Relaxed structures from a DFT study of CHCCHCHCCH adsorbed on Ru(10-11)

They can include metastable forms and reference structures, such as a clean host or a free molecule. Learned potentials proposed many of the starting structures, and made any amorphous part.

A slab (C6H4Ru56), relaxed in rev-vdW-DF2 with the first 28 atoms held:
66
Lattice="9.7555 0 0 -4.8777 9.4871 0 0 0 22.5" pbc="T T F"
Ru 3.493 0 6
Ru 8.371 1.355 6
Ru 3.493 2.711 6
Ru -1.385 4.066 6
Ru 3.493 5.421 6
Ru -1.385 6.777 6
Ru 3.493 8.132 6
Ru 0.866 0 6.343
Ru 5.743 1.355 6.343
Ru 0.866 2.711 6.343
Ru 5.744 4.066 6.343
Ru 0.866 5.421 6.343
Ru 5.744 6.777 6.343
Ru 0.866 8.132 6.343
Ru 7.241 0 8.058
Ru 2.363 1.355 8.058
Ru 7.241 2.711 8.058
Ru 2.363 4.066 8.058
Ru -2.515 5.421 8.058
Ru 2.363 6.777 8.058
Ru -2.515 8.132 8.058
Ru 4.614 0 8.401
Ru -0.264 1.355 8.401
Ru 4.614 2.711 8.401
Ru -0.264 4.066 8.401
Ru 4.614 5.421 8.401
Ru -0.264 6.777 8.401
Ru 4.614 8.132 8.401
Ru 1.235 2.72 10.119
Ru 6.109 4.079 10.123
Ru 6.118 6.777 10.121
Ru 1.246 8.129 10.139
Ru 1.232 0.007 10.169
Ru 6.099 1.369 10.161
Ru 1.221 5.425 10.153
Ru 3.476 1.363 10.491
Ru -1.393 2.711 10.465
Ru 3.484 4.061 10.492
Ru -1.394 5.424 10.492
Ru 3.495 6.777 10.482
Ru -1.378 8.154 10.481
Ru 3.483 9.482 10.476
Ru 0.117 4.071 12.139
Ru 5.001 5.431 12.145
Ru 0.143 6.77 12.139
Ru 0.11 1.318 12.183
Ru 4.982 2.705 12.237
Ru 5.036 8.172 12.209
Ru 0.166 9.472 12.191
Ru 7.27 1.425 12.447
Ru 7.2 4.087 12.407
Ru 2.347 5.399 12.432
Ru -2.541 6.779 12.411
Ru 2.314 2.767 12.485
Ru 2.369 8.037 12.488
Ru -2.479 9.435 12.499
C 4.452 1.356 13.76
C 4.371 9.482 13.77
C 3.028 1.394 13.866
C 2.942 9.455 13.852
C 5.387 0.445 14.344
C 6.829 0.804 14.463
H 0.093 0.026 14.695
H 2.516 1.382 14.845
H 0.116 9.131 14.989
H 7.122 1.55 15.217

A slab (C6H4Ru56), relaxed in rev-vdW-DF2 with the first 28 atoms held:
66
Lattice="9.7555 0 0 -4.8777 9.4871 0 0 0 22.5" pbc="T T F"
Ru 3.493 0 6
Ru 8.371 1.355 6
Ru 3.493 2.711 6
Ru -1.385 4.066 6
Ru 3.493 5.421 6
Ru -1.385 6.777 6
Ru 3.493 8.132 6
Ru 0.866 0 6.343
Ru 5.743 1.355 6.343
Ru 0.866 2.711 6.343
Ru 5.744 4.066 6.343
Ru 0.866 5.421 6.343
Ru 5.744 6.777 6.343
Ru 0.866 8.132 6.343
Ru 7.241 0 8.058
Ru 2.363 1.355 8.058
Ru 7.241 2.711 8.058
Ru 2.363 4.066 8.058
Ru -2.515 5.421 8.058
Ru 2.363 6.777 8.058
Ru -2.515 8.132 8.058
Ru 4.614 0 8.401
Ru -0.264 1.355 8.401
Ru 4.614 2.711 8.401
Ru -0.264 4.066 8.401
Ru 4.614 5.421 8.401
Ru -0.264 6.777 8.401
Ru 4.614 8.132 8.401
Ru 6.103 1.357 10.13
Ru 1.236 2.706 10.14
Ru 1.216 8.139 10.148
Ru 1.218 0.011 10.16
Ru 6.112 4.077 10.162
Ru 1.231 5.436 10.155
Ru 6.086 6.781 10.154
Ru 8.357 0.017 10.5
Ru 3.491 1.351 10.467
Ru -1.385 2.707 10.48
Ru 3.482 4.085 10.457
Ru -1.394 5.423 10.473
Ru 3.473 6.812 10.466
Ru -1.42 8.137 10.48
Ru 5.023 2.716 12.137
Ru 0.112 4.129 12.145
Ru 4.967 5.458 12.129
Ru 0.11 6.798 12.13
Ru 5.021 8.128 12.144
Ru 0.13 9.462 12.13
Ru 0.111 1.329 12.202
Ru -2.541 6.776 12.422
Ru 2.335 8.088 12.427
Ru -2.499 9.443 12.427
Ru 7.191 1.252 12.538
Ru 2.433 2.691 12.459
Ru 7.229 4.165 12.539
Ru 2.35 5.435 12.478
C 0.783 2.839 13.714
C 7.511 2.733 13.949
C 6.105 2.877 13.912
C 1.412 4.106 13.87
C 0.076 1.788 14.381
C 8.4 1.794 14.533
H 5.476 2.949 14.811
H 1.463 4.561 14.87
H 0.641 1.078 14.994
H 7.989 1.077 15.253

A slab (C6H4Ru56), relaxed in rev-vdW-DF2 with the first 28 atoms held:
66
Lattice="9.7555 0 0 -4.8777 9.4871 0 0 0 22.5" pbc="T T F"
Ru 3.493 0 6
Ru 8.371 1.355 6
Ru 3.493 2.711 6
Ru -1.385 4.066 6
Ru 3.493 5.421 6
Ru -1.385 6.777 6
Ru 3.493 8.132 6
Ru 0.866 0 6.343
Ru 5.743 1.355 6.343
Ru 0.866 2.711 6.343
Ru 5.744 4.066 6.343
Ru 0.866 5.421 6.343
Ru 5.744 6.777 6.343
Ru 0.866 8.132 6.343
Ru 7.241 0 8.058
Ru 2.363 1.355 8.058
Ru 7.241 2.711 8.058
Ru 2.363 4.066 8.058
Ru -2.515 5.421 8.058
Ru 2.363 6.777 8.058
Ru -2.515 8.132 8.058
Ru 4.614 0 8.401
Ru -0.264 1.355 8.401
Ru 4.614 2.711 8.401
Ru -0.264 4.066 8.401
Ru 4.614 5.421 8.401
Ru -0.264 6.777 8.401
Ru 4.614 8.132 8.401
Ru 6.105 1.359 10.136
Ru 1.252 2.715 10.119
Ru 6.108 4.062 10.149
Ru 1.227 5.436 10.149
Ru 1.22 8.142 10.133
Ru 1.217 0.018 10.173
Ru 6.086 6.791 10.167
Ru 8.353 0.008 10.508
Ru 3.482 1.351 10.459
Ru -1.371 2.691 10.518
Ru 3.476 4.084 10.46
Ru -1.394 5.4 10.492
Ru 3.478 6.809 10.457
Ru -1.416 8.134 10.474
Ru 4.992 0.009 12.116
Ru 5.029 2.702 12.129
Ru 5.007 5.42 12.126
Ru 0.098 6.795 12.122
Ru 0.116 4.097 12.185
Ru 5.014 8.134 12.173
Ru 0.127 1.38 12.274
Ru 7.199 4.074 12.427
Ru -2.535 6.771 12.431
Ru -2.484 9.444 12.431
Ru 7.189 1.38 12.537
Ru 2.418 2.668 12.462
Ru 2.361 5.422 12.451
Ru 2.329 8.002 12.457
C 1.509 4.12 13.835
C 8.877 0.693 13.928
C 0.862 2.836 13.896
C 2.985 9.214 13.889
H 1.666 4.644 14.795
H 2.493 8.928 14.84
C -0.462 1.28 15.187
C 0.409 2.315 15.169
H 8.895 0.876 16.123
H 0.736 2.812 16.087

A slab (C6H4Ru56), relaxed in rev-vdW-DF2 with the first 28 atoms held:
66
Lattice="9.7555 0 0 -4.8777 9.4871 0 0 0 22.5" pbc="T T F"
Ru 3.493 0 6
Ru 8.371 1.355 6
Ru 3.493 2.711 6
Ru -1.385 4.066 6
Ru 3.493 5.421 6
Ru -1.385 6.777 6
Ru 3.493 8.132 6
Ru 0.866 0 6.343
Ru 5.743 1.355 6.343
Ru 0.866 2.711 6.343
Ru 5.744 4.066 6.343
Ru 0.866 5.421 6.343
Ru 5.744 6.777 6.343
Ru 0.866 8.132 6.343
Ru 7.241 0 8.058
Ru 2.363 1.355 8.058
Ru 7.241 2.711 8.058
Ru 2.363 4.066 8.058
Ru -2.515 5.421 8.058
Ru 2.363 6.777 8.058
Ru -2.515 8.132 8.058
Ru 4.614 0 8.401
Ru -0.264 1.355 8.401
Ru 4.614 2.711 8.401
Ru -0.264 4.066 8.401
Ru 4.614 5.421 8.401
Ru -0.264 6.777 8.401
Ru 4.614 8.132 8.401
Ru 6.103 1.361 10.133
Ru 1.25 2.731 10.124
Ru 6.093 6.787 10.149
Ru 1.219 8.136 10.137
Ru 1.232 0.002 10.153
Ru 6.09 4.064 10.151
Ru 1.229 5.439 10.152
Ru 3.491 1.357 10.469
Ru -1.386 2.721 10.492
Ru 3.465 4.073 10.485
Ru -1.401 5.411 10.48
Ru 3.495 6.815 10.459
Ru -1.415 8.138 10.482
Ru 3.469 9.485 10.479
Ru 5.009 0.013 12.137
Ru 0.109 1.347 12.103
Ru 5.038 2.703 12.146
Ru 5.002 5.423 12.135
Ru 0.101 6.779 12.146
Ru 0.119 4.034 12.174
Ru 4.988 8.161 12.222
Ru 7.207 4.08 12.42
Ru -2.548 6.78 12.42
Ru -2.49 9.467 12.426
Ru 7.219 1.367 12.54
Ru 2.367 2.667 12.49
Ru 2.355 5.423 12.491
Ru 2.32 8.041 12.462
C 8.958 0.848 13.837
C 3.482 9.05 13.784
C 0.928 3.353 13.991
C 2.045 4.201 14.063
H 3.218 8.556 14.745
C -0.534 1.598 15.043
H 2.64 4.367 14.977
C 0.257 2.709 15.099
H 8.779 1.222 15.974
H 0.402 3.183 16.078

A slab (C6H4Ru56), relaxed in rev-vdW-DF2 with the first 28 atoms held:
66
Lattice="9.7555 0 0 -4.8777 9.4871 0 0 0 22.5" pbc="T T F"
Ru 3.493 0 6
Ru 8.371 1.355 6
Ru 3.493 2.711 6
Ru -1.385 4.066 6
Ru 3.493 5.421 6
Ru -1.385 6.777 6
Ru 3.493 8.132 6
Ru 0.866 0 6.343
Ru 5.743 1.355 6.343
Ru 0.866 2.711 6.343
Ru 5.744 4.066 6.343
Ru 0.866 5.421 6.343
Ru 5.744 6.777 6.343
Ru 0.866 8.132 6.343
Ru 7.241 0 8.058
Ru 2.363 1.355 8.058
Ru 7.241 2.711 8.058
Ru 2.363 4.066 8.058
Ru -2.515 5.421 8.058
Ru 2.363 6.777 8.058
Ru -2.515 8.132 8.058
Ru 4.614 0 8.401
Ru -0.264 1.355 8.401
Ru 4.614 2.711 8.401
Ru -0.264 4.066 8.401
Ru 4.614 5.421 8.401
Ru -0.264 6.777 8.401
Ru 4.614 8.132 8.401
Ru 6.11 6.797 10.148
Ru 1.228 8.14 10.149
Ru 6.096 1.37 10.151
Ru 1.208 2.718 10.153
Ru 6.115 4.06 10.154
Ru 1.231 5.417 10.159
Ru -3.664 9.479 10.161
Ru 3.455 1.358 10.489
Ru 8.362 2.684 10.451
Ru 3.481 4.057 10.459
Ru -1.399 5.425 10.475
Ru 3.497 6.789 10.476
Ru -1.385 8.145 10.467
Ru 3.482 9.479 10.498
Ru 4.984 0.047 12.141
Ru 0.13 1.375 12.145
Ru 5.009 2.72 12.146
Ru 0.083 4.029 12.128
Ru 5 5.443 12.101
Ru 0.153 6.777 12.151
Ru 5.005 8.153 12.244
Ru 2.36 0.039 12.422
Ru 7.212 1.401 12.427
Ru 2.35 2.722 12.42
Ru 7.237 4.06 12.547
Ru 2.364 5.327 12.514
Ru -2.457 6.772 12.453
Ru 2.303 8.247 12.486
C 5.753 6.123 13.852
C 1.329 6.741 13.894
C 2.747 6.769 13.867
C 6.899 5.352 14.093
C 5.178 7.339 14.387
C 3.772 7.597 14.42
H 0.735 6.741 14.82
H -2.293 5.304 15.037
H -3.961 7.956 15.052
H 3.454 8.412 15.081
